Relaxed crystal structures

NiCO3 (R-3c), relaxed in r2SCAN:
{"group": "R-3c", "cell": {"a": 4.593, "c": 14.638}, "sites": [["Ni", "6b", 0, 0, 0], ["C", "6a", 0, 0, 0.25], ["O", "18e", 0.2796, 0, 0.25]]}

Ni6O7 (R-3), relaxed in r2SCAN:
{"group": "R-3", "cell": {"a": 7.675, "c": 7.151}, "sites": [["Ni", "18f", 0.4264, 0.1455, 0.0063], ["O", "3b", 0, 0, 0.5], ["O", "18f", 0.0462, 0.2526, 0.1818]]}
